Relaxed structures from a DFT study of these cases:
- an O vacancy with 2 N in place of 2 O beside it near the interface of amorphous Al2O3 on amorphous InGaZnO4
- an O vacancy near the interface of amorphous Al2O3 on amorphous InGaZnO4

They can include metastable forms and reference structures, such as a clean host or a free molecule. Learned potentials proposed many of the starting structures, and made any amorphous part.

A periodic cell (Al52Ga20In20N2O155Zn20, charge +2), relaxed in r2SCAN:
269
Lattice="11 0 0 0 11 0 0 0 25.6374" pbc="T T T"
O 0.27 9.936 0.231
O 7.579 9.487 0.269
Ga 8.254 3.735 0.358
In 2.557 3.98 0.516
O 5.662 7.158 0.557
Zn 6.931 0.255 0.72
Zn 3.55 0.583 0.72
Ga 5.688 5.309 1.088
O 8.959 5.327 1.056
In 3.573 7.535 1.077
O 1.402 7.744 1.115
In 9.428 9.124 1.1
O 5.932 3.262 1.2
In 10.952 6.156 1.168
O 3.835 5.404 1.339
O 3.118 2.257 1.646
O 9.071 2.662 1.641
O 3.384 9.822 1.573
Zn 10.975 2.908 1.673
O 0.402 0.987 1.764
Zn 1.505 9.694 1.799
O 0.937 4.485 2.183
O 5.846 0.336 2.372
O 9.699 7.531 2.516
Ga 5.864 2.16 2.617
O 8.828 10.594 2.557
O 6.43 5.597 2.851
Zn 8.477 5.808 2.928
O 4.398 7.737 3.06
Ga 10.399 0.334 3.157
Ga 2.915 2.096 3.446
In 4.372 9.928 3.446
O 0.459 9.754 3.451
Zn 8.917 2.874 3.563
O 1.164 6.742 3.656
O 7.204 2.12 3.88
O 4.658 2.756 3.913
Ga 10.836 7.989 3.907
Zn 5.045 4.761 4.008
Ga 1.4 4.902 3.966
O 3.025 0.427 4.127
O 9.387 4.589 4.233
Zn 2.963 7.173 4.261
In 6.125 7.379 4.27
In 7.458 10.989 4.258
O 1.693 3.046 4.375
O 6.098 9.445 4.497
O 10.152 1.506 4.553
O 3.264 5.247 4.605
Zn 1.693 10.26 4.918
O 8.012 6.966 4.981
O 3.066 8.915 5.06
Ga 5.765 2.497 5.542
O 6.223 4.301 5.559
O 8.84 10.207 5.635
Zn 0.167 2.961 5.666
O 10.763 8.193 5.687
O 0.878 4.946 5.865
In 8.332 5.052 5.939
O 6.652 1.001 6.046
O 5.166 6.856 6.117
In 2.822 4.162 6.427
O 4.173 2.465 6.628
Zn 0.372 6.601 6.65
In 8.765 8.314 6.564
O 1.01 10.884 6.629
In 9.87 0.584 6.762
In 4.075 8.424 6.832
Zn 2.771 1.021 7.021
O 9.734 2.712 7.085
O 1.532 2.657 7.221
O 9.505 6.349 7.307
O 4.265 10.501 7.271
Zn 5.721 5.451 7.396
O 1.929 7.714 7.422
Ga 0.98 9.313 7.623
O 7.483 4.535 7.796
O 7.071 8.871 7.777
In 6.46 10.911 7.761
O 4.028 4.605 8.173
O 10.233 9.122 8.171
O 8.443 0.536 8.378
Ga 4.379 2.745 8.599
In 8.073 2.688 8.617
O 6.063 2.016 8.758
In 0.182 3.141 8.772
Zn 8.687 5.58 8.943
O 4.276 8.388 8.982
O 3.315 1.212 9.068
Ga 3.934 10.297 9.141
O 2.022 9.779 9.203
O 10.954 1.13 9.293
O 5.943 6.118 9.374
Zn 2.386 7.716 9.389
In 6.351 8.166 9.604
O 9.477 3.962 9.748
Ga 10.116 8.117 9.7
Zn 1.616 0.526 9.926
O 8.488 7.242 9.947
O 5.685 10.493 9.875
O 0.543 7.021 9.966
O 1.607 3.954 10.058
Ga 4.54 5.277 10.145
In 9.394 0.286 10.331
O 4.348 3.451 10.498
Zn 6.079 1.355 10.642
O 8.002 1.8 10.721
O 3.172 6.488 10.729
O 9.983 9.421 10.96
Ga 2.709 2.966 11.227
In 1.215 5.593 11.273
O 2.14 1.278 11.611
Zn 8.43 6.723 11.775
O 6.002 8.235 11.787
O 3.475 9.361 11.9
Ga 4.266 7.508 11.993
In 8.886 3.14 12.071
O 7.901 4.994 12.212
O 5.119 5.745 12.192
O 10.889 2.992 12.324
O 5.268 1.433 12.376
O 10.092 0.366 12.53
Zn 4.732 10.649 12.459
O 2.369 4.172 12.671
Ga 0.766 1.153 12.865
O 8.562 8.188 12.949
Ga 10.083 9.422 12.863
O 0.199 5.51 13.108
Al 6.48 5.179 13.177
O 0.551 8.222 13.187
Ga 2.258 9.076 13.286
Ga 6.87 8.661 13.394
Zn 3.874 4.873 13.548
O 3.212 7.313 13.488
Al 0.769 3.835 13.638
Ga 6.17 2.18 13.825
N 8.009 2.437 13.903
O 6.121 10.223 13.939
O 1.383 10.634 13.862
O 5.56 3.932 14.017
O 1.276 2.23 14.213
Al 0.439 6.793 14.263
O 9.543 9.883 14.613
In 9.078 0.881 14.696
N 6.903 6.214 14.749
O 6.252 7.595 14.875
O 3.005 9.218 15.116
O 10.055 7.058 15.275
Al 3.279 7.481 15.346
O 5.298 1.427 15.411
O 3.996 5.776 15.406
O 0.718 4.245 15.492
O 1.706 6.65 15.474
Al 1.766 10.39 15.615
Al 6.042 10.829 15.603
Al 8.497 6.415 15.813
O 3.005 3.362 15.887
Al 9.877 8.78 15.912
Al 1.27 2.459 15.964
Al 2.296 5.006 16.027
Al 5.613 5.538 16.001
O 10.364 1.962 16.12
O 7.677 0.035 16.236
O 2.037 0.916 16.393
O 0.419 9.494 16.445
Al 4.457 2.61 16.473
O 8.34 8.098 16.505
O 8.532 4.816 16.615
O 5.453 9.537 16.677
Al 9.386 3.235 16.769
O 5.576 3.998 16.866
Al 6.679 8.261 16.989
O 7.787 2.506 17.249
O 3.737 7.611 17.219
O 6.449 6.445 17.34
Al 7.132 4.06 17.645
Al 7.735 0.853 17.797
O 2.415 5.202 17.79
Al 4.131 9.218 17.831
O 2.663 10.083 17.8
O 4.114 1.828 18.006
O 1.275 2.617 18.029
Al 2.472 0.931 18.202
Al 0.917 9.483 18.191
Al 2.699 6.815 18.405
O 9.883 3.345 18.483
O 6.29 0.351 18.65
O 1.277 7.781 18.561
O 9.246 0.684 18.709
Al 10.746 1.775 18.825
Al 1.266 4.264 18.754
O 6.826 8.476 18.75
O 10.196 8.998 18.77
O 0.783 0.205 18.851
O 0.038 5.508 18.935
Al 7.155 6.7 19.095
O 8.907 6.628 19.195
O 7.425 4.634 19.266
Al 10.634 7.284 19.291
Al 9.38 4.864 19.381
Al 4.967 1.381 19.551
O 4.529 9.208 19.612
Al 9.427 10.232 19.739
Al 6.316 9.876 19.865
O 3.178 0.76 19.997
O 3.452 6.651 19.985
O 5.931 6.297 20.309
O 5.923 2.707 20.442
O 1.954 4.17 20.4
O 0.395 1.939 20.509
O 7.924 10.208 20.569
Al 0.97 0.18 20.748
Al 6.083 4.538 20.816
Al 4.857 7.673 20.793
O 1.917 9.632 20.783
O 5.474 0.255 20.926
O 0.013 7.335 21.025
Al 3.654 10.256 21.036
O 9.726 4.601 21.065
O 10.386 10.447 21.146
Al 2.957 5.44 21.16
O 6.218 8.693 21.453
Al 1.311 2.958 21.563
O 4.372 4.504 21.671
Al 6.556 1.576 21.836
Al 1.545 8.127 21.781
Al 0.027 5.717 21.928
O 3.611 8.371 21.958
O 1.825 6.298 22.19
Al 7.559 9.583 22.189
O 8.204 2.304 22.27
O 7.127 4.829 22.299
O 1.026 0.442 22.543
Al 8.768 4.131 22.478
O 2.696 2.421 22.554
O 0.515 4.011 22.689
O 3.822 10.874 22.82
Al 10.576 10.253 22.916
O 6.955 0.075 23.031
Al 4.14 3.322 22.969
O 9.041 9.063 23.016
O 5.582 2.33 23.146
O 9.756 5.907 23.173
O 0.719 8.839 23.271
Al 2.466 0.83 23.363
O 4.995 6.509 23.373
Al 4.135 7.982 23.609
Al 6.514 5.788 23.69
Al 9.256 7.452 23.811
Al 5.32 10.858 23.787
Al 8.681 1.701 23.892
O 9.992 0.537 24.195
O 9.296 3.509 24.196
O 7.54 7.176 24.179
O 5.373 9.143 24.256
Al 0.068 3.958 24.369
O 4.071 3.498 24.718
O 2.821 8.07 24.737
O 2.132 0.561 25.02
Al 1.034 8.403 25.019
Al 5.72 2.663 25.052
O 6.647 4.609 25.052
O 7.495 1.95 25.201
O 0.989 5.177 25.218
Al 6.568 8.249 25.216
O 5.189 0.833 25.271
O 10.253 7.683 25.256
O 0.557 2.599 25.366
Al 0.427 0.772 25.544

A periodic cell (Al52Ga20In20N2O155Zn20, charge +3, net moment 1 μB), relaxed in r2SCAN:
269
Lattice="11 0 0 0 11 0 0 0 25.6374" pbc="T T T"
O 7.581 9.493 0.287
O 0.274 9.942 0.258
Ga 8.257 3.743 0.364
In 2.564 3.982 0.53
O 5.659 7.157 0.553
Zn 6.934 0.264 0.719
Zn 3.563 0.578 0.719
Ga 5.693 5.311 1.094
O 8.966 5.332 1.065
In 3.578 7.535 1.087
O 1.409 7.749 1.131
In 9.432 9.13 1.111
O 5.944 3.267 1.205
In 10.955 6.166 1.175
O 3.841 5.402 1.365
O 3.133 2.253 1.649
O 9.074 2.661 1.644
O 3.386 9.825 1.588
Zn 10.974 2.915 1.682
O 0.418 0.997 1.788
Zn 1.509 9.693 1.818
O 0.935 4.491 2.194
O 5.846 0.338 2.375
O 9.698 7.54 2.534
Ga 5.852 2.161 2.615
O 8.833 10.599 2.579
O 6.431 5.609 2.862
Zn 8.478 5.816 2.926
O 4.399 7.747 3.074
Ga 10.402 0.347 3.169
Ga 2.912 2.096 3.444
O 0.455 9.761 3.469
In 4.381 9.936 3.453
Zn 8.899 2.878 3.557
O 1.152 6.75 3.681
O 7.188 2.126 3.886
O 4.65 2.768 3.912
Ga 10.832 8.002 3.929
Zn 5.028 4.774 3.998
Ga 1.392 4.906 3.967
O 3.043 0.437 4.148
O 9.37 4.587 4.239
In 7.464 0.001 4.266
Zn 2.954 7.184 4.264
In 6.127 7.393 4.274
O 1.7 3.046 4.386
O 6.099 9.461 4.524
O 10.135 1.509 4.576
O 3.251 5.256 4.615
Zn 1.702 10.277 4.909
O 8.01 6.978 4.995
O 3.059 8.919 5.081
Ga 5.746 2.496 5.532
Zn 0.14 2.954 5.65
O 6.195 4.303 5.569
O 10.771 8.204 5.721
O 8.815 10.212 5.677
O 0.844 4.923 5.857
In 8.302 5.052 5.929
O 6.672 1.034 6.066
O 5.171 6.856 6.12
In 2.794 4.136 6.402
O 4.14 2.44 6.618
Zn 0.346 6.568 6.65
In 8.75 8.309 6.581
O 0.997 10.873 6.626
In 9.865 0.575 6.801
In 4.057 8.398 6.844
Zn 2.728 1.002 7.018
O 9.7 2.717 7.112
O 1.498 2.653 7.224
O 9.481 6.329 7.307
O 4.292 10.477 7.29
Zn 5.693 5.432 7.377
O 1.913 7.664 7.42
Ga 0.937 9.253 7.545
In 6.437 10.873 7.726
O 7.46 4.527 7.798
O 7.058 8.856 7.815
O 4.002 4.582 8.172
O 10.201 9.118 8.162
O 8.393 0.521 8.399
Ga 4.316 2.707 8.578
In 8.01 2.665 8.566
O 6.007 1.976 8.737
In 0.135 3.153 8.757
Zn 8.633 5.611 8.932
O 4.256 8.357 8.992
O 3.261 1.175 9.056
O 1.991 9.751 9.149
Ga 3.893 10.269 9.142
O 10.89 1.153 9.273
O 5.932 6.087 9.375
Zn 2.341 7.715 9.39
In 6.324 8.13 9.625
Ga 10.117 8.173 9.733
O 9.382 3.968 9.799
Zn 1.535 0.467 9.897
O 0.489 7.002 9.966
O 8.488 7.272 9.969
O 5.616 10.433 9.981
O 1.511 3.954 10.08
Ga 4.489 5.243 10.099
In 9.349 0.301 10.338
O 4.285 3.405 10.483
Zn 5.982 1.386 10.599
O 7.924 1.789 10.732
O 3.124 6.459 10.702
O 10.243 9.55 10.921
Ga 2.64 2.958 11.218
In 1.188 5.616 11.287
O 1.996 1.297 11.568
Zn 8.477 6.697 11.784
In 8.851 3.252 11.883
O 5.98 8.259 11.898
O 3.457 9.241 11.857
Ga 4.236 7.446 11.983
O 5.077 5.684 12.067
Zn 5.098 10.277 12.157
O 5.142 1.196 12.285
O 10.753 2.996 12.448
O 7.91 5.054 12.447
O 10.036 0.416 12.607
O 2.29 4.192 12.658
O 8.669 8.322 12.693
Ga 0.739 1.175 12.911
Ga 10.154 9.479 12.85
Al 6.324 5.076 13.125
O 0.628 8.25 13.132
O 0.149 5.526 13.151
Ga 2.296 9.139 13.262
O 3.279 7.167 13.535
Ga 7.05 8.554 13.495
N 7.817 2.207 13.621
Zn 3.757 4.986 13.565
Ga 5.9 2.031 13.702
Al 0.703 3.855 13.654
O 5.394 3.792 13.847
O 6.266 10.143 13.947
O 1.39 10.659 13.888
O 1.317 2.294 14.214
Al 0.42 6.868 14.222
O 9.536 9.881 14.617
In 9.086 0.891 14.719
O 6.277 6.061 14.658
N 7.073 7.298 14.961
O 2.992 9.15 15.077
O 10.081 7.234 15.232
O 5.248 1.366 15.377
Al 3.186 7.417 15.368
O 3.849 5.699 15.518
O 1.613 6.588 15.471
Al 1.84 10.382 15.637
Al 6.076 10.791 15.584
O 0.511 4.168 15.691
O 2.95 3.368 15.901
Al 8.59 6.63 15.883
Al 1.308 2.394 15.98
Al 9.953 8.897 15.975
O 10.395 1.911 16.067
Al 2.182 4.974 16.111
O 7.692 0.124 16.215
Al 5.426 5.575 16.183
O 2.15 0.907 16.373
Al 4.441 2.603 16.438
O 8.643 4.934 16.426
O 0.49 9.557 16.482
O 5.51 9.466 16.638
Al 9.736 3.455 16.651
O 5.645 3.953 16.796
O 8.532 8.225 16.777
Al 6.791 8.242 16.987
O 8.039 2.621 17.12
O 3.744 7.558 17.224
O 6.521 6.395 17.326
Al 7.28 4.135 17.469
Al 7.811 0.99 17.755
O 2.334 5.185 17.846
Al 4.194 9.171 17.835
O 2.74 10.076 17.773
O 4.169 1.853 17.989
O 1.349 2.57 18.02
Al 2.542 0.944 18.212
Al 0.99 9.513 18.233
O 10.129 3.47 18.426
Al 2.682 6.792 18.446
O 6.374 0.414 18.612
O 1.316 7.819 18.597
O 9.291 0.756 18.715
Al 10.812 1.778 18.809
Al 1.117 4.245 18.771
O 6.751 8.425 18.754
O 10.267 9.069 18.809
O 0.851 0.22 18.862
O 0.02 5.629 18.949
O 7.552 4.669 19.115
Al 7.173 6.668 19.132
O 8.907 6.728 19.326
Al 9.391 4.951 19.398
Al 10.642 7.367 19.351
Al 5.032 1.409 19.528
O 4.54 9.219 19.622
Al 9.448 10.288 19.741
Al 6.336 9.881 19.846
O 3.249 0.781 19.975
O 3.473 6.636 20
O 5.935 6.241 20.313
O 5.966 2.74 20.445
O 1.879 4.196 20.408
O 0.404 1.949 20.506
O 7.942 10.183 20.542
Al 0.968 0.195 20.77
Al 4.876 7.658 20.815
O 1.938 9.666 20.796
O 5.529 0.272 20.897
Al 6.029 4.525 20.895
Al 3.68 10.283 21.017
O 9.75 4.6 21.062
O 0.043 7.379 21.075
Al 2.929 5.431 21.163
O 10.38 10.487 21.166
O 6.235 8.682 21.451
Al 1.295 2.966 21.584
O 4.337 4.489 21.686
Al 6.582 1.585 21.845
Al 1.581 8.151 21.812
Al 0.044 5.735 21.945
O 3.614 8.371 21.965
O 1.837 6.304 22.218
Al 7.576 9.581 22.176
O 8.226 2.312 22.285
O 7.135 4.828 22.314
Al 8.791 4.148 22.487
O 1.027 0.467 22.556
O 2.687 2.425 22.564
O 0.507 4.018 22.714
O 3.846 10.893 22.8
Al 10.582 10.267 22.933
O 6.963 0.072 23.02
Al 4.128 3.314 22.992
O 9.054 9.072 23.022
O 5.59 2.345 23.143
O 9.745 5.914 23.167
O 5.016 6.514 23.343
O 0.744 8.873 23.294
Al 2.477 0.826 23.368
Al 4.144 7.977 23.614
Al 6.53 5.799 23.703
Al 9.262 7.462 23.816
Al 5.335 10.856 23.783
Al 8.703 1.716 23.909
O 10.005 0.545 24.218
O 9.306 3.52 24.22
O 7.55 7.187 24.194
O 5.376 9.144 24.261
Al 0.079 3.957 24.394
O 4.078 3.497 24.734
O 2.831 8.06 24.747
O 2.143 0.548 25.023
Al 1.045 8.413 25.033
Al 5.731 2.667 25.055
O 6.653 4.618 25.062
O 7.501 1.954 25.205
O 0.997 5.182 25.235
Al 6.573 8.259 25.226
O 5.198 0.836 25.265
O 10.265 7.69 25.26
O 0.578 2.599 25.387
Al 0.442 0.774 25.561

A periodic cell (Al52Ga20In20N2O155Zn20, charge +2, net moment 2 μB), relaxed in r2SCAN:
269
Lattice="11 0 0 0 11 0 0 0 25.6374" pbc="T T T"
O 0.267 9.946 0.227
Ga 8.229 3.745 0.338
O 7.571 9.498 0.273
In 2.551 3.982 0.523
O 5.644 7.168 0.542
Zn 6.895 0.262 0.696
Zn 3.574 0.571 0.722
O 8.949 5.337 1.018
Ga 5.673 5.319 1.085
In 3.568 7.557 1.09
O 1.396 7.748 1.114
In 9.419 9.138 1.114
O 5.937 3.277 1.189
In 10.943 6.164 1.163
O 3.822 5.419 1.349
O 3.133 2.256 1.646
O 9.035 2.665 1.617
O 3.368 9.818 1.592
O 0.41 0.995 1.749
Zn 10.94 2.91 1.667
Zn 1.491 9.697 1.797
O 0.908 4.483 2.185
O 5.727 0.364 2.272
O 9.7 7.533 2.52
Ga 5.81 2.157 2.592
O 8.828 10.582 2.603
O 6.412 5.631 2.848
Zn 8.445 5.83 2.873
Ga 10.411 0.35 3.141
O 4.419 7.789 3.084
Ga 2.914 2.089 3.443
In 4.402 9.972 3.449
Zn 8.852 2.89 3.53
O 0.457 9.758 3.46
O 1.174 6.75 3.664
O 7.137 2.082 3.887
O 4.646 2.789 3.91
Ga 10.838 7.985 3.916
Zn 5.03 4.808 4.008
Ga 1.364 4.9 3.962
O 3.037 0.433 4.173
O 9.321 4.612 4.183
Zn 2.973 7.188 4.28
In 6.137 7.467 4.288
In 7.595 0.05 4.386
O 1.7 3.041 4.373
O 10.087 1.561 4.463
O 6.144 9.567 4.534
O 3.238 5.257 4.607
Zn 1.704 10.217 4.912
O 8.022 7.035 4.966
O 3.096 8.903 5.131
Ga 5.773 2.51 5.517
Zn 0.128 2.823 5.622
O 6.213 4.323 5.569
O 10.805 8.18 5.709
O 0.801 4.883 5.841
O 8.915 10.248 5.772
In 8.315 5.114 5.892
O 5.196 6.854 6.113
O 6.86 1.215 6.244
In 2.771 4.096 6.361
O 4.159 2.415 6.578
Zn 0.369 6.548 6.642
In 8.779 8.314 6.571
O 1.093 10.8 6.671
In 4.072 8.356 6.909
Zn 2.79 0.949 6.97
In 9.99 0.392 7.121
O 1.503 2.583 7.162
O 9.745 2.563 7.166
O 9.483 6.366 7.287
O 4.314 10.452 7.342
Zn 5.715 5.391 7.352
O 1.953 7.593 7.497
Ga 1.053 9.208 7.629
In 6.401 10.849 7.742
O 7.553 4.479 7.783
O 7.031 8.839 7.758
O 3.989 4.56 8.122
O 10.278 9.163 8.177
In 7.902 2.507 8.276
O 8.34 0.383 8.519
Ga 4.269 2.695 8.561
O 5.943 1.94 8.726
In 0.199 3.092 8.729
Zn 8.687 5.579 8.915
O 3.215 1.175 9.016
O 4.308 8.379 9.052
Ga 3.91 10.274 9.23
O 10.873 1.067 9.267
O 5.943 6.018 9.32
O 2.019 9.71 9.255
Zn 2.315 7.625 9.508
In 6.363 8.057 9.567
Ga 10.096 8.18 9.727
Zn 1.563 0.49 9.903
O 9.813 4.327 9.897
O 8.459 7.28 9.907
O 1.67 3.91 10.009
Ga 4.449 5.236 10.018
O 0.463 7.035 10.062
O 5.522 10.593 10.169
In 9.297 0.354 10.445
O 4.342 3.405 10.462
Zn 6.004 1.602 10.643
O 7.987 2.028 10.572
O 3.228 6.454 10.725
O 9.925 9.464 11.009
In 0.446 5.221 11.069
Ga 2.712 3.002 11.282
O 2.098 1.288 11.58
Zn 8.331 6.864 11.749
O 6.098 8.115 11.81
In 8.907 3.308 11.889
Ga 4.293 7.509 11.894
O 3.525 9.328 11.906
O 10.901 3.267 12.172
O 5.104 5.663 12.2
Zn 4.916 10.635 12.193
O 7.941 5.093 12.261
O 5.237 1.534 12.398
O 10.118 0.429 12.568
Ga 0.87 1.038 12.899
O 2.407 3.925 12.877
Ga 10.088 9.422 12.902
O 8.578 8.216 13.031
Al 6.483 5.27 13.162
O 0.275 5.556 13.158
O 0.598 8.297 13.258
Ga 2.346 9.072 13.31
Zn 3.597 5.265 13.366
Ga 6.873 8.687 13.438
O 3.327 7.289 13.491
N 7.998 2.241 13.659
Al 0.739 3.861 13.668
Ga 6.078 2.207 13.857
O 6.182 10.296 13.882
O 1.545 10.659 13.917
O 0.716 2.17 14.281
O 5.872 4.021 14.257
Al 0.476 6.843 14.293
N 6.901 6.312 14.718
O 9.598 9.931 14.65
In 9.279 0.947 14.779
O 6.23 7.654 14.947
O 3.064 9.17 15.132
O 10.084 7.085 15.315
O 5.295 1.43 15.414
O 4.013 5.716 15.381
Al 3.364 7.446 15.376
O 0.743 4.245 15.518
O 1.767 6.645 15.472
Al 6.098 10.843 15.575
Al 5.651 5.242 15.731
Al 1.856 10.349 15.694
Al 8.5 6.446 15.817
O 2.968 3.29 15.862
Al 9.883 8.796 15.948
Al 1.21 2.471 16.008
Al 2.338 4.976 16.017
O 7.716 0.186 16.195
O 10.299 1.986 16.334
O 1.999 0.933 16.39
Al 4.412 2.567 16.501
O 8.313 8.13 16.498
O 0.448 9.487 16.453
O 8.563 4.82 16.56
O 5.488 9.557 16.638
Al 9.348 3.285 16.944
O 5.507 3.934 16.911
Al 6.602 8.139 16.907
O 3.814 7.603 17.232
O 7.734 2.614 17.343
O 6.548 6.257 17.29
Al 7.063 4.228 17.654
O 2.677 10.084 17.729
Al 7.72 0.925 17.805
O 2.428 5.194 17.785
Al 4.173 9.236 17.812
O 4.087 1.783 18.018
O 1.264 2.631 18.044
Al 2.452 0.931 18.21
Al 0.933 9.474 18.197
Al 2.732 6.809 18.394
O 6.285 0.34 18.625
O 9.886 3.367 18.609
O 1.307 7.779 18.555
O 9.23 0.701 18.72
O 6.704 8.398 18.681
O 10.212 8.999 18.749
O 0.787 0.2 18.844
Al 10.741 1.776 18.838
Al 1.251 4.286 18.753
O 0.019 5.531 18.908
Al 7.145 6.679 19.095
O 8.901 6.666 19.232
O 7.445 4.66 19.308
Al 10.647 7.292 19.289
Al 9.372 4.904 19.44
Al 4.964 1.37 19.553
O 4.501 9.227 19.604
Al 9.434 10.232 19.717
Al 6.3 9.85 19.826
O 3.159 0.745 20.005
O 3.442 6.653 19.992
O 5.909 6.285 20.305
O 5.912 2.711 20.43
O 1.93 4.191 20.402
O 0.404 1.928 20.519
O 7.921 10.126 20.509
Al 0.971 0.177 20.754
Al 6.073 4.537 20.824
Al 4.844 7.664 20.791
O 1.899 9.62 20.762
O 5.49 0.253 20.91
O 0.028 7.33 21.021
Al 3.638 10.242 21.029
O 9.74 4.629 21.105
O 10.372 10.459 21.138
Al 2.948 5.445 21.168
O 6.202 8.685 21.431
Al 1.306 2.967 21.564
O 4.359 4.501 21.669
Al 6.551 1.584 21.822
Al 1.546 8.127 21.783
Al 0.038 5.729 21.962
O 3.598 8.384 21.952
O 1.832 6.307 22.212
Al 7.553 9.57 22.156
O 8.199 2.31 22.257
O 7.123 4.838 22.299
O 1.029 0.415 22.548
O 2.689 2.413 22.545
Al 8.757 4.131 22.486
O 0.531 4.02 22.703
O 3.82 10.874 22.798
Al 10.567 10.249 22.911
O 6.96 0.072 22.997
Al 4.126 3.321 22.966
O 9.031 9.063 23.002
O 5.577 2.341 23.127
O 9.774 5.921 23.208
O 4.987 6.524 23.341
O 0.706 8.832 23.269
Al 2.468 0.825 23.361
Al 4.126 7.993 23.605
Al 6.502 5.803 23.681
Al 9.25 7.465 23.822
Al 5.323 10.861 23.754
Al 8.677 1.7 23.88
O 9.989 0.54 24.183
O 9.29 3.51 24.187
O 7.531 7.187 24.175
O 5.374 9.151 24.24
Al 0.061 3.97 24.375
O 4.062 3.505 24.712
O 2.818 8.088 24.738
O 2.143 0.57 25.02
Al 5.711 2.671 25.035
O 6.63 4.621 25.037
Al 1.028 8.411 25.02
O 5.175 0.844 25.224
O 7.48 1.954 25.177
O 0.99 5.184 25.224
Al 6.562 8.263 25.212
O 10.241 7.704 25.268
O 0.549 2.606 25.365
Al 0.435 0.779 25.534
